Relaxed point defects in CuLi7Si4Sr4O16 (P-4)

Each is one defect in a periodic cell, named by the atoms that it adds and removes. Nearby atoms may have rearranged, and its site needn't be the most stable one. Unless it was free, the lattice is the bulk crystal's, which may come from another functional.

One O vacancy (Cu2Li14O31Si8Sr8, charge +2), relaxed in r2SCAN:
63
Lattice="0 7.3262 -6.6839 7.3262 0 -6.6839 -7.3262 0 -6.6839" pbc="T T T"
O 0.492 5.498 -17.46
O -1.737 6.828 -15.969
Sr 1.828 5.486 -15.074
O -0.711 4.465 -15.012
Si -1.733 5.67 -14.888
O 0.546 1.816 -14.107
O 4.133 5.516 -14.068
O -3.048 5.499 -14.019
Li -0.008 3.52 -13.397
Li 3.636 3.662 -13.36
Li -3.647 3.624 -13.293
O 1.68 6.781 -12.741
O -1.816 3.212 -12.597
O 1.753 4.127 -12.63
O -5.356 6.809 -12.638
Sr 5.54 5.57 -11.815
Sr 1.774 1.757 -11.726
Si -1.839 1.859 -11.663
Si -5.457 5.485 -11.674
Si 1.776 5.474 -11.698
Sr -1.873 5.477 -11.502
O 3.188 5.524 -10.831
O -3.162 1.845 -10.693
O -0.496 1.823 -10.721
O 4.152 1.944 -10.717
O -4.168 5.493 -10.653
O 0.501 5.517 -10.679
Li 3.319 3.635 -10.283
Li 0.058 0.027 -10.066
Li 3.638 0.054 -9.972
Li -7.133 3.704 -9.951
Li -3.661 3.653 -9.991
Li 0.022 3.664 -10.021
O 1.817 0.509 -9.287
O -5.407 3.158 -9.302
O 1.804 3.191 -9.299
O -1.843 4.186 -9.304
O -1.857 6.871 -9.285
Si -5.419 1.812 -8.369
Sr -1.804 1.913 -8.366
Si 1.83 1.853 -8.341
Sr 5.51 1.88 -8.314
Si -1.865 5.518 -8.349
Sr 1.844 5.509 -8.322
O -4.109 1.81 -7.382
O 0.5 1.897 -7.363
O 3.177 1.852 -7.397
O -0.507 5.464 -7.4
Cu 0.013 7.318 -6.884
Li 3.65 0.034 -6.747
Li -3.648 0.052 -6.647
Li 0.041 3.675 -6.641
Cu -0.1 0.04 -6.442
O 5.405 0.542 -5.964
O -1.829 3.21 -5.975
O -1.852 0.518 -5.907
O 1.892 4.153 -5.949
Si -1.829 1.926 -4.972
Sr 1.867 1.86 -4.979
O -0.503 1.939 -4.007
Li 3.663 0.028 -3.372
Li 0.02 0.029 -3.254
O 1.895 0.488 -2.655

One Si vacancy (Cu2Li14O32Si7Sr8, charge -4), loosely relaxed in r2SCAN:
63
Lattice="0 7.3262 -6.6839 7.3262 0 -6.6839 -7.3262 0 -6.6839" pbc="T T T"
Cu -0.111 7.227 -19.749
O 0.555 5.515 -17.298
O -1.879 7.247 -16.369
Sr 1.825 5.503 -15.02
O 0.515 1.965 -14.125
O 4.173 5.475 -14.135
Cu -0.067 7.322 -13.761
O -3.54 5.464 -13.684
O -0.106 5.492 -13.741
Li -3.646 3.675 -13.352
Li 0.007 3.721 -13.378
Li -3.686 7.285 -13.406
Li 3.784 7.27 -13.37
Li 3.753 3.708 -13.323
O -1.811 3.149 -12.765
O -5.6 6.847 -12.585
O 2.025 4.121 -12.545
O 2.232 6.825 -12.449
Sr -1.82 5.535 -12.036
Sr 1.811 1.842 -11.702
Si -1.84 1.894 -11.707
Si -5.501 5.47 -11.66
Si 1.928 5.464 -11.606
Sr 5.484 5.472 -11.252
O -3.24 2.023 -10.866
O 4.096 1.728 -10.767
O -0.478 2.031 -10.802
O -4.142 5.508 -10.752
O 0.522 5.502 -10.76
O 3.147 5.392 -10.509
Li -3.653 3.744 -10.116
Li -3.619 7.278 -10.074
Li -0.056 0.008 -9.972
Li -7.316 3.652 -10.012
Li -0.034 3.766 -10.035
Li -0.03 7.239 -10.05
Li 3.729 3.622 -9.934
O 5.55 3.768 -9.624
O 1.859 0.515 -9.355
O -5.457 3.182 -9.365
O -1.875 4.148 -9.383
O 1.806 3.172 -9.297
O -1.834 6.837 -9.312
Sr -1.897 1.807 -8.42
Si 1.84 1.827 -8.382
Si -5.486 1.871 -8.385
Sr 5.53 1.873 -8.368
Si -1.836 5.466 -8.418
Sr 1.913 5.503 -8.301
O -0.467 5.367 -7.529
O 0.478 1.841 -7.433
O 3.151 1.817 -7.407
O -4.173 1.861 -7.412
Li -0.092 3.693 -6.642
O -1.99 0.571 -6.051
O 5.445 0.519 -5.949
O -1.833 3.192 -5.926
O 1.644 4.097 -5.854
Si -1.871 1.834 -5.005
Sr 1.787 1.771 -5.048
O -0.482 1.638 -4.149
Li 3.649 0.002 -3.387
O 1.823 0.518 -2.626

One interstitial O atom (Cu2Li14O33Si8Sr8, charge -2), loosely relaxed in r2SCAN:
65
Lattice="0 7.3262 -6.6839 7.3262 0 -6.6839 -7.3262 0 -6.6839" pbc="T T T"
O 0.529 5.541 -17.433
Li 3.663 7.213 -16.591
O -1.858 6.825 -16.055
Si -1.884 5.499 -15.088
Sr 1.71 5.507 -15.084
O 0.476 1.921 -14.116
O -0.555 5.448 -14.127
O 4.083 5.466 -14.102
O -3.19 5.587 -14.095
Li 3.39 3.713 -13.471
Li -0.08 3.645 -13.362
Cu 0.011 0.035 -13.135
O 1.66 4.225 -12.705
O -1.883 3.203 -12.625
O -5.433 6.874 -12.644
O 1.743 6.869 -12.647
O 4.277 3.183 -12.049
Sr 5.47 5.306 -11.771
Si -1.881 1.853 -11.688
Sr 2.07 1.913 -11.698
Si -5.469 5.511 -11.7
Si 1.745 5.51 -11.698
Sr -1.86 5.611 -11.707
O -3.249 1.819 -10.786
O -0.532 1.857 -10.753
O 3.089 5.574 -10.774
O -4.145 5.483 -10.733
O 0.436 5.453 -10.704
O 4.198 1.539 -10.418
Li 3.725 3.61 -10.214
Li -0.015 0.029 -10.146
Li -3.715 3.62 -10.078
Li -0.03 3.618 -10.027
Li -0.068 7.213 -9.9
O -5.549 3.172 -9.392
O 1.901 3.177 -9.394
O 1.793 0.474 -9.342
O -1.931 4.042 -9.303
O 5.409 4.137 -9.305
O -1.866 6.685 -9.31
Si -5.554 1.835 -8.43
Sr -1.858 1.788 -8.354
Si 1.85 1.838 -8.436
Si -1.897 5.385 -8.363
Sr 1.847 5.504 -8.396
Sr 5.46 1.724 -8.332
O 0.463 1.953 -7.578
O -4.193 1.833 -7.527
O -0.527 5.34 -7.457
O 3.115 1.805 -7.395
Li 0.201 3.709 -6.769
Li -3.664 0.089 -6.731
Li 3.661 3.628 -6.691
Li 3.581 0.014 -6.618
Cu -0.109 0.093 -6.527
O 5.438 0.493 -5.955
O -1.906 0.734 -5.985
O 1.94 4.227 -6.028
O -0.681 3.183 -5.344
Sr 1.524 1.908 -5.009
Si -1.866 2.026 -4.827
O -0.616 1.54 -3.707
Li -0.142 3.584 -3.499
Li 3.608 0.026 -3.443
O 1.787 0.47 -2.65

One interstitial Sr atom (Cu2Li14O32Si8Sr9, charge +2), loosely relaxed in r2SCAN:
65
Lattice="0 7.3262 -6.6839 7.3262 0 -6.6839 -7.3262 0 -6.6839" pbc="T T T"
O -1.704 6.942 -15.984
Sr 1.967 5.436 -15.088
Si -1.804 5.523 -15.116
O -0.394 5.491 -14.263
O 0.518 1.876 -14.173
O -3.121 5.592 -14.165
O 4.203 5.56 -14.096
Li -0.01 3.696 -13.45
O -1.941 3.235 -12.957
O 1.898 4.274 -12.767
O 1.886 6.934 -12.623
O -5.411 6.86 -12.53
Sr 1.973 2.074 -11.851
Si -1.889 2.054 -11.846
Sr 5.416 5.344 -11.849
Si -5.378 5.353 -11.84
Sr -1.814 5.419 -11.725
Si 1.877 5.542 -11.723
O -0.487 2.323 -11.026
O -6.775 5.09 -11.01
Sr 0.025 0.041 -10.887
O 4.164 1.884 -10.787
O -3.14 2.014 -10.797
O -4.117 5.391 -10.802
O 0.549 5.512 -10.766
O 3.223 5.521 -10.789
Li -3.659 7.32 -10.167
Li -3.625 3.706 -10.05
Li 3.695 3.707 -10.043
Li 0.049 3.783 -10
O 1.916 3.181 -9.411
O 5.468 4.22 -9.417
O -1.862 6.864 -9.411
O 1.765 0.461 -9.302
O -5.425 3.195 -9.337
O -1.838 4.207 -9.334
Sr 5.464 1.859 -8.477
Sr 1.911 5.543 -8.475
Si -5.438 1.844 -8.426
Si 1.858 1.875 -8.428
Sr -1.914 1.97 -8.399
Si -1.831 5.561 -8.429
Li 0.019 0.025 -8.216
O 0.446 1.904 -7.578
O 3.173 1.811 -7.473
O -0.466 5.528 -7.481
O -4.148 1.849 -7.407
Li 3.687 3.702 -6.943
Li -3.637 3.706 -6.809
Li 0.06 3.699 -6.766
Li -3.635 0.002 -6.702
Li 3.685 0.075 -6.705
O 1.992 4.172 -6.268
O -1.842 3.139 -6.08
Cu 0.033 0.058 -6.03
O -1.831 0.478 -5.946
O 5.47 0.548 -5.852
Si -1.82 1.867 -5.041
Sr 1.885 1.994 -5.033
O -0.488 1.89 -4.089
Li 3.722 0.076 -3.482
Li 0.03 0.041 -3.378
Li 0.003 3.622 -3.316
O 1.927 0.54 -2.723
Cu 0.027 0.04 -0.443

One interstitial Si atom (Cu2Li14O32Si9Sr8, charge +4), loosely relaxed in r2SCAN:
65
Lattice="0 7.3262 -6.6839 7.3262 0 -6.6839 -7.3262 0 -6.6839" pbc="T T T"
O 0.569 5.547 -17.344
Li 0.039 3.684 -16.663
Li -0.012 7.316 -16.542
O -1.879 6.761 -16.018
Sr 1.808 5.571 -15.115
Si -1.836 5.445 -15.037
O -3.22 5.371 -14.165
O 0.515 1.854 -14.111
O 4.1 5.559 -14.134
O -0.506 5.499 -14.019
Cu -0.013 7.313 -13.623
Li -0.168 3.607 -13.493
Li -3.715 7.283 -13.41
Li -3.685 3.643 -13.239
O -5.448 6.735 -12.693
O -1.81 3.198 -12.606
O 2.215 3.906 -12.531
O 2.073 6.707 -12.544
Sr 1.518 1.526 -11.702
Si -1.883 1.859 -11.671
Si 3.646 3.633 -11.723
Si -5.465 5.444 -11.673
Si 1.906 5.406 -11.66
Sr -1.815 5.505 -11.7
Sr 5.775 5.754 -11.698
O -3.235 1.841 -10.753
O 3.891 2.241 -10.843
O 3.41 5.022 -10.834
O 0.6 5.351 -10.758
O -4.115 5.467 -10.753
O -0.591 1.775 -10.654
Li -3.684 3.651 -10.161
Li -3.645 0.151 -9.969
Li -0.044 3.614 -9.96
Li -3.704 7.168 -9.981
Li -0.015 7.322 -10.045
O -1.828 6.807 -9.397
O 1.858 0.548 -9.335
O -5.419 3.218 -9.235
O 1.731 3.24 -9.198
O -1.946 4.086 -9.224
O 5.601 4.074 -9.234
Li 3.659 3.73 -9.149
Sr -1.829 1.732 -8.434
Si -5.469 1.809 -8.398
Si -1.888 5.498 -8.391
Sr 5.506 1.761 -8.282
Si 1.825 1.854 -8.339
Sr 1.771 5.56 -8.277
Li -3.649 3.657 -7.673
O -4.128 1.745 -7.459
O 3.181 1.885 -7.425
O -0.546 5.443 -7.419
O 0.477 1.798 -7.339
Cu -0.028 7.318 -6.939
Li 0.155 3.687 -6.813
Li 3.693 0.013 -6.708
O 5.433 0.558 -5.992
O -2.093 0.572 -5.878
O -2.255 3.374 -5.86
O 1.781 4.096 -5.909
Sr 1.792 1.782 -5.022
Si -1.933 1.874 -4.99
O -0.626 1.938 -4.09
O 1.803 0.498 -2.719

One interstitial Si atom (Cu2Li14O32Si9Sr8, charge +3, atomic moments summing to 0.7 μB), loosely relaxed in r2SCAN:
65
Lattice="0 7.3262 -6.6839 7.3262 0 -6.6839 -7.3262 0 -6.6839" pbc="T T T"
O 0.575 5.518 -17.268
Li -0.009 3.667 -16.586
Li 0.017 7.324 -16.527
O -1.937 6.76 -15.998
Si -1.89 5.459 -14.987
Sr 1.781 5.566 -15.021
O 0.504 1.835 -14.129
O -3.195 5.478 -14.006
O -0.521 5.494 -14.041
O 4.103 5.475 -14.035
Cu -0.003 7.317 -13.528
Li -0.068 3.624 -13.411
Li -3.678 3.653 -13.281
Li -3.686 7.298 -13.299
Li 3.665 7.321 -13.293
O 1.726 4.01 -12.652
O -1.796 3.195 -12.568
O -5.478 6.772 -12.608
O 1.944 6.752 -12.539
Si 3.714 3.663 -12.368
Sr 1.551 1.639 -11.665
Si 1.812 5.376 -11.713
Sr -1.775 5.518 -11.671
Si -1.869 1.852 -11.635
Si -5.476 5.455 -11.624
Sr 5.766 5.723 -11.613
O 3.908 2.331 -11.158
O 3.409 4.941 -11.205
O -3.237 1.839 -10.742
O -4.102 5.465 -10.739
O -0.584 1.78 -10.607
O 0.631 5.425 -10.619
Li -3.675 3.651 -10.309
Li -3.719 7.142 -9.966
Li -3.654 0.185 -9.939
Li -0.004 3.639 -9.904
Li -0.021 7.302 -9.942
Li 3.648 3.651 -9.737
O 1.901 0.547 -9.31
O -1.901 6.798 -9.316
O -5.371 3.202 -9.219
O 1.821 3.22 -9.193
O -1.99 4.078 -9.202
O 5.482 4.091 -9.196
Sr -1.792 1.718 -8.358
Si -5.471 1.782 -8.386
Si 1.861 1.85 -8.302
Si -1.897 5.476 -8.339
Sr 5.473 1.782 -8.224
Sr 1.823 5.527 -8.227
Li -3.708 3.602 -8.101
O -4.115 1.704 -7.465
O -0.527 5.447 -7.426
O 0.492 1.826 -7.35
O 3.166 1.827 -7.321
Cu -0.013 7.311 -6.88
Li 0.048 3.692 -6.706
O 5.446 0.54 -5.944
O -1.951 0.572 -5.861
O -1.809 3.352 -5.89
O 1.771 4.115 -5.877
Sr 1.76 1.782 -4.991
Si -1.843 1.918 -4.99
O -0.643 1.874 -3.928
O 1.82 0.48 -2.7

O in place of one Li atom (Cu2Li13O33Si8Sr8, charge +1), loosely relaxed in r2SCAN:
64
Lattice="0 7.3262 -6.6839 7.3262 0 -6.6839 -7.3262 0 -6.6839" pbc="T T T"
O 0.48 5.159 -17.596
O -2.09 6.803 -15.957
Sr 1.804 5.389 -15.111
Si -1.95 5.492 -15.02
O -0.576 5.524 -14.053
O 4.119 5.518 -14.102
O 0.536 1.814 -14.042
O -3.223 5.487 -14.003
Li -3.628 3.676 -13.404
Li 3.634 7.3 -13.402
Li -0.012 3.639 -13.309
O -1.873 3.214 -12.79
O 1.804 4.141 -12.692
O -5.531 6.79 -12.683
O 1.83 6.839 -12.7
Si -1.825 1.927 -11.782
Si -5.498 5.388 -11.769
Sr 1.788 1.8 -11.666
Sr -1.845 5.487 -11.706
Si 1.814 5.486 -11.745
Sr 5.523 5.601 -11.569
O -0.495 2.089 -10.872
O 4.133 1.74 -10.776
O -3.161 1.841 -10.828
O -4.189 5.504 -10.775
O 0.477 5.508 -10.788
O 3.142 5.481 -10.782
Li 3.678 3.659 -10.108
Li -0.008 3.756 -10.063
Li -3.587 7.248 -10.058
Li -0.01 7.305 -10.061
Li -3.65 3.648 -10.023
O -5.499 3.122 -9.311
O 1.824 3.205 -9.296
O 5.456 4.141 -9.262
O -1.836 4.169 -9.299
O -1.827 6.827 -9.317
O 1.859 0.553 -9.169
O 0.471 0.026 -8.999
Sr -1.748 1.796 -8.571
Si -5.447 1.799 -8.352
Sr 5.51 1.824 -8.395
Si -1.869 5.502 -8.351
Sr 1.851 5.506 -8.393
Si 1.867 1.995 -8.236
O -4.1 1.808 -7.43
O 3.227 1.847 -7.399
O -0.516 5.505 -7.375
O 0.535 1.931 -7.272
Cu -0.043 0.039 -7.07
Li -3.609 0.029 -6.744
Li -3.621 3.658 -6.679
Cu -0.001 7.314 -6.683
Li -0.048 3.755 -6.523
O 1.935 4.112 -6.108
O -1.761 0.51 -6.027
O 5.525 0.545 -6.035
O -1.854 3.22 -5.894
Si -1.83 1.841 -5.023
Sr 1.814 1.84 -4.967
O -0.516 1.805 -4.042
Li 3.587 0.004 -3.385
Li -0.056 3.592 -3.36
O 1.813 0.474 -2.628

O in place of one Li atom (Cu2Li13O33Si8Sr8, charge -1), loosely relaxed in r2SCAN:
64
Lattice="0 7.3262 -6.6839 7.3262 0 -6.6839 -7.3262 0 -6.6839" pbc="T T T"
O 0.56 5.274 -17.503
Li 0 3.64 -16.684
O -1.177 6.811 -16.243
O -2.55 6.887 -15.547
Sr 1.706 5.625 -15.174
Si -1.901 5.426 -14.943
O 0.519 1.886 -14.124
O -0.528 5.399 -14.052
O 4.141 5.524 -14.132
O -3.166 5.318 -13.887
Li 3.671 7.314 -13.391
Li 0.034 3.632 -13.34
O -1.844 3.149 -12.759
O -5.402 6.791 -12.658
O 1.88 6.828 -12.653
O 1.837 4.126 -12.643
Si -1.817 1.886 -11.723
Si -5.44 5.418 -11.741
Sr -1.795 5.422 -11.69
Si 1.867 5.466 -11.709
Sr 5.617 5.539 -11.701
Sr 1.763 1.731 -11.627
O -3.169 1.856 -10.777
O 4.159 1.876 -10.79
O -0.493 2.092 -10.806
O -4.112 5.447 -10.772
O 3.231 5.51 -10.803
O 0.555 5.497 -10.719
Li 3.677 3.68 -10.107
Li -3.593 7.315 -10.096
Li -3.657 3.671 -9.978
Li 0.071 3.73 -9.999
O -1.815 6.832 -9.355
O 2.063 0.548 -9.32
O -5.462 3.204 -9.308
O 1.92 3.212 -9.307
O -1.837 4.156 -9.328
O 5.423 4.183 -9.317
Sr -1.686 1.802 -8.476
Sr 5.484 1.83 -8.369
Si -5.448 1.855 -8.38
Si 1.932 1.858 -8.37
Si -1.849 5.498 -8.394
Sr 1.927 5.525 -8.355
O 0.56 1.9 -7.459
O -0.479 5.45 -7.464
O -4.115 1.826 -7.432
O 3.211 1.839 -7.343
Li -3.58 0.013 -6.743
Li 3.675 3.593 -6.65
Li -3.673 3.661 -6.725
Li 0.034 3.676 -6.723
Cu 0.015 0.011 -6.497
O 1.876 4.125 -6.067
O -1.777 3.179 -6.012
O -1.84 0.493 -5.94
O 5.48 0.506 -5.943
Si -1.818 1.873 -5.027
Sr 1.815 1.882 -5.036
O -0.501 1.871 -4.041
Li 3.513 0.068 -3.497
Li 0.015 0.005 -3.359
O 1.827 0.534 -2.677
Cu 0.03 0.002 -0.118

O in place of one Li atom (Cu2Li13O33Si8Sr8, charge -3), loosely relaxed in r2SCAN:
64
Lattice="0 7.3262 -6.6839 7.3262 0 -6.6839 -7.3262 0 -6.6839" pbc="T T T"
O -0.782 6.624 -15.919
O -3.053 6.891 -15.371
Sr 1.432 5.718 -15.335
Si -1.863 5.667 -14.966
O 4.112 5.521 -14.177
O 0.496 1.859 -14.095
O -0.529 5.363 -13.865
O -3.032 5.254 -13.75
Li -3.535 7.305 -13.555
Li -3.56 3.57 -13.368
Li 3.659 3.738 -13.429
Li 3.656 7.249 -13.403
Li 0.024 3.647 -13.335
Cu -0.008 7.3 -13.193
O -1.802 3.085 -12.767
O -5.366 6.779 -12.679
O 1.814 4.105 -12.62
O 1.875 6.849 -12.625
Si -5.371 5.355 -11.851
Sr 1.787 1.73 -11.664
Si -1.826 1.858 -11.719
Sr -1.781 5.391 -11.704
Si 1.853 5.461 -11.72
Sr 5.69 5.658 -11.452
O -6.72 5.062 -11.016
O 3.237 5.493 -10.857
O -3.187 1.896 -10.783
O 4.158 1.89 -10.776
O -0.498 2.029 -10.793
O -4.113 5.406 -10.8
O 0.566 5.499 -10.7
Li 3.715 3.713 -10.134
Li -3.588 7.281 -10.102
Li 7.271 3.618 -10.012
Li 0.003 7.31 -10.031
Li -3.67 3.699 -9.875
Li 0.071 3.721 -9.935
O 2.098 0.586 -9.366
O -1.827 6.824 -9.366
O -5.533 3.249 -9.284
O 1.951 3.232 -9.319
O -1.809 4.129 -9.3
O 5.412 4.251 -9.265
Sr -1.69 1.551 -8.559
Si -5.48 1.892 -8.379
Si 1.945 1.876 -8.39
Sr 5.471 1.877 -8.383
Si -1.856 5.491 -8.392
Sr 2.153 5.575 -8.384
O 0.57 1.914 -7.485
O -0.478 5.486 -7.471
O 3.219 1.813 -7.356
O -4.161 1.906 -7.425
Cu 0.04 7.308 -6.96
Li 0.001 3.732 -6.752
O 1.987 4.101 -6.215
O 5.427 0.466 -5.901
O -1.85 0.55 -5.948
O -1.783 3.263 -5.94
Sr 1.783 1.919 -5.058
Si -1.829 1.914 -5.028
O -0.521 1.872 -4.03
Li 3.442 0.094 -3.485
O 1.746 0.615 -2.723

O in place of one Li atom (Cu2Li13O33Si8Sr8, charge -2, atomic moments summing to 1 μB), loosely relaxed in r2SCAN:
64
Lattice="0 7.3262 -6.6839 7.3262 0 -6.6839 -7.3262 0 -6.6839" pbc="T T T"
O 0.553 5.241 -17.632
O -0.603 6.837 -15.463
O -2.961 6.855 -15.502
Sr 1.631 5.595 -15.326
Si -1.844 5.692 -14.919
O 0.49 1.86 -14.114
O 4.111 5.519 -14.14
O -3.033 5.28 -13.767
O -0.512 5.331 -13.747
Cu 0.081 7.195 -13.683
Li -3.533 7.308 -13.575
Li 3.646 7.28 -13.405
Li -3.589 3.593 -13.318
Li 0.029 3.601 -13.284
O -1.81 3.089 -12.754
O -5.358 6.792 -12.701
O 1.814 4.086 -12.639
O 1.808 6.837 -12.644
Si -5.418 5.404 -11.822
Si -1.836 1.855 -11.709
Sr -1.807 5.419 -11.666
Si 1.819 5.442 -11.736
Sr 1.773 1.71 -11.643
Sr 5.601 5.569 -11.612
O 3.206 5.472 -10.879
O -3.207 1.903 -10.789
O 4.172 1.942 -10.773
O -0.515 2.012 -10.769
O -4.144 5.423 -10.781
O 0.538 5.485 -10.713
Li 3.701 3.731 -10.107
Li 7.289 3.664 -10.054
Li -3.563 7.323 -10.116
Li -3.668 3.668 -9.954
Li 0.049 3.716 -9.953
Li -0.007 7.307 -10.024
O 2.138 0.562 -9.336
O -5.527 3.214 -9.334
O 1.909 3.217 -9.266
O -1.842 4.151 -9.305
O 5.546 4.361 -9.286
O -1.839 6.841 -9.337
Sr -1.793 1.666 -8.524
Si 1.958 1.847 -8.365
Si -5.491 1.87 -8.4
Sr 5.486 1.921 -8.388
Si -1.865 5.499 -8.379
Sr 2.134 5.585 -8.388
O -4.167 1.884 -7.45
O -0.49 5.473 -7.456
O 0.582 1.804 -7.426
O 3.23 1.832 -7.334
Cu 0.021 7.315 -6.941
Li 0.025 3.698 -6.778
Li -3.689 3.689 -6.733
O 1.918 4.111 -6.144
O -1.78 3.217 -6.012
O -1.859 0.515 -5.944
O 5.424 0.455 -5.882
Si -1.827 1.889 -5.053
Sr 1.781 1.89 -5.047
O -0.511 1.878 -4.064
Li 3.441 0.079 -3.53
O 1.745 0.58 -2.726

O in place of one Sr atom (Cu2Li14O33Si8Sr7, charge -2), loosely relaxed in r2SCAN:
64
Lattice="0 7.3262 -6.6839 7.3262 0 -6.6839 -7.3262 0 -6.6839" pbc="T T T"
O 0.554 5.513 -17.316
Li -0.252 7.187 -16.883
O -1.88 6.843 -15.869
Sr 1.786 5.449 -15.094
Si -1.882 5.509 -14.938
O 4.112 5.53 -14.303
O 0.531 2.088 -14.126
O -3.204 5.516 -13.965
O -0.517 5.507 -13.986
Li -3.727 7.311 -13.362
Li 0.016 3.72 -13.348
Li 3.797 7.1 -13.235
Li 3.814 4.084 -13.105
Cu 7.16 6.998 -12.997
O -1.832 3.192 -12.634
O 1.879 4.201 -12.603
O -5.541 6.812 -12.636
O 1.977 6.857 -12.569
O 5.4 4.198 -11.906
Si -1.837 1.839 -11.712
Sr 1.791 1.849 -11.708
Sr -1.818 5.5 -11.705
Si -5.507 5.485 -11.649
Si 1.855 5.521 -11.626
O -3.178 1.792 -10.777
O -4.121 5.528 -10.78
O 0.46 5.522 -10.763
O -0.526 1.822 -10.732
O 4.118 1.869 -10.735
O 3.107 5.513 -10.596
Li 6.727 4.022 -10.466
Li 4.084 3.91 -10.362
Li 3.833 7.207 -10.195
Li -3.636 3.684 -10.093
Li 3.64 0.003 -9.985
Li -0.019 3.692 -10.006
Li 0.006 7.321 -10.013
O -1.868 4.15 -9.459
O -1.818 6.853 -9.417
O 1.885 0.515 -9.304
O -5.266 3.165 -9.344
O 1.707 3.183 -9.322
O 5.462 4.117 -9.071
Si -1.849 5.487 -8.496
Sr -1.888 1.837 -8.42
Si -5.461 1.872 -8.365
Si 1.834 1.864 -8.37
Sr 1.86 5.504 -8.39
Sr 5.544 1.807 -8.305
O -0.47 5.367 -7.638
O -4.16 1.72 -7.374
O 0.486 1.865 -7.385
O 3.16 1.927 -7.406
Cu 0.051 0.026 -6.901
Li 3.651 3.67 -6.697
Li -0.092 3.857 -6.552
O -1.85 2.976 -6.108
O 5.468 0.535 -6.023
O -1.971 0.436 -5.932
O 1.787 4.157 -5.924
Si -1.886 1.716 -4.962
Sr 1.803 1.84 -4.971
O -0.538 1.848 -4.084
O 1.736 0.525 -2.621

O in place of one Sr atom (Cu2Li14O33Si8Sr7, charge -4), loosely relaxed in r2SCAN:
64
Lattice="0 7.3262 -6.6839 7.3262 0 -6.6839 -7.3262 0 -6.6839" pbc="T T T"
O 0.705 5.365 -17.085
Li -0.552 6.863 -17.073
O -1.937 6.895 -15.698
Sr 1.876 5.328 -14.958
Si -1.939 5.498 -14.892
O 4.203 5.546 -14.272
O 0.536 2.274 -14.182
O -0.546 5.49 -13.98
O -3.246 5.464 -13.904
Li -3.689 3.655 -13.316
Li -0.039 3.76 -13.281
Li 3.91 7.213 -13.281
Li -3.74 7.2 -13.249
Cu 6.992 6.608 -12.798
O -1.843 3.333 -12.587
Li 4.719 4.763 -12.632
O -5.615 6.721 -12.562
O 2.078 6.794 -12.552
O 1.714 4.164 -12.548
Sr 1.772 1.796 -11.775
Si -1.795 1.885 -11.816
Sr -1.782 5.567 -11.702
Si -5.498 5.412 -11.558
Si 1.832 5.478 -11.604
O 5.643 5.876 -11.589
O -3.134 1.714 -10.898
O -0.502 1.839 -10.81
O 4.118 1.91 -10.764
O -4.045 5.534 -10.807
Li 6.403 4.461 -10.706
O 0.447 5.582 -10.731
Li 4.366 6.695 -10.61
O 3.045 5.368 -10.542
Li -3.564 3.651 -10.264
Li -0.008 3.657 -9.992
Li 3.644 3.673 -9.997
O -1.898 4.137 -9.532
O -1.796 6.828 -9.422
O 2.008 0.483 -9.259
O -5.006 3.08 -9.299
O 1.784 3.168 -9.309
O 5.342 4.161 -9.114
Si -1.818 5.444 -8.538
Si -5.484 1.846 -8.357
Si 1.89 1.833 -8.362
Sr -2.089 1.89 -8.372
Sr 5.642 1.856 -8.448
Sr 1.842 5.635 -8.365
O -0.425 5.191 -7.743
O 0.513 1.829 -7.421
O 3.199 1.946 -7.391
O -4.279 1.456 -7.334
Cu -0.028 0.032 -7.023
Li -0.018 3.649 -6.661
O 5.565 0.79 -6.32
O -1.777 3.094 -6.069
O -2.027 0.466 -5.948
O 1.805 4.074 -5.827
Si -1.893 1.83 -5.062
Sr 1.815 1.752 -4.91
O -0.554 1.774 -4.136
Li -0.073 0.005 -3.399
Li -3.645 0 -3.325
O 1.509 0.554 -2.613

O in place of one Sr atom (Cu2Li14O33Si8Sr7, charge -3, atomic moments summing to 0.9 μB), loosely relaxed in r2SCAN:
64
Lattice="0 7.3262 -6.6839 7.3262 0 -6.6839 -7.3262 0 -6.6839" pbc="T T T"
O 0.69 5.345 -17.134
Li -0.435 6.957 -16.976
Li 3.677 7.313 -16.675
O -1.909 6.899 -15.716
Sr 1.85 5.312 -14.978
Si -1.924 5.501 -14.911
O 0.528 2.184 -14.171
O 4.189 5.568 -14.243
O -0.543 5.462 -13.992
O -3.235 5.465 -13.923
Li -0.037 3.72 -13.303
Li -3.726 7.186 -13.238
Cu 6.812 6.688 -12.872
O -1.854 3.313 -12.58
O 1.702 4.161 -12.586
O -5.722 6.715 -12.572
O 2.001 6.811 -12.572
Li 4.573 4.791 -12.542
Sr 1.827 1.811 -11.773
Si -1.794 1.883 -11.795
Sr -1.755 5.574 -11.705
Si -5.497 5.404 -11.587
Si 1.829 5.471 -11.637
O 5.682 5.973 -11.616
O -3.122 1.681 -10.879
O -0.474 1.792 -10.838
Li 6.399 4.45 -10.752
O -4.043 5.536 -10.847
O 4.132 1.871 -10.74
O 3.118 5.358 -10.658
O 0.481 5.538 -10.702
Li 4.348 6.83 -10.609
Li -3.547 3.646 -10.226
Li -0.048 7.311 -10.06
Li 0.009 3.617 -10.01
Li 3.65 3.66 -10.022
O -1.863 4.127 -9.477
O -1.788 6.821 -9.4
O 1.969 0.463 -9.272
O -5.005 3.063 -9.279
O 1.809 3.161 -9.316
O 5.339 4.18 -9.164
Sr 5.627 1.888 -8.479
Si -1.828 5.448 -8.504
Si 1.874 1.816 -8.371
Sr 1.884 5.584 -8.41
Si -5.466 1.813 -8.344
Sr -2.065 1.872 -8.306
O -0.433 5.272 -7.652
O 0.495 1.849 -7.442
O 3.19 1.893 -7.394
O -4.267 1.449 -7.304
Cu 0.01 0.017 -6.962
Li 3.772 0.005 -6.707
Li -0.002 3.64 -6.665
Li 3.636 3.643 -6.641
O 5.554 0.775 -6.318
O -1.99 0.494 -5.963
O -1.758 3.161 -5.958
O 1.803 4.076 -5.868
Si -1.871 1.831 -5.029
Sr 1.806 1.77 -4.889
O -0.538 1.739 -4.097
O 1.563 0.516 -2.61
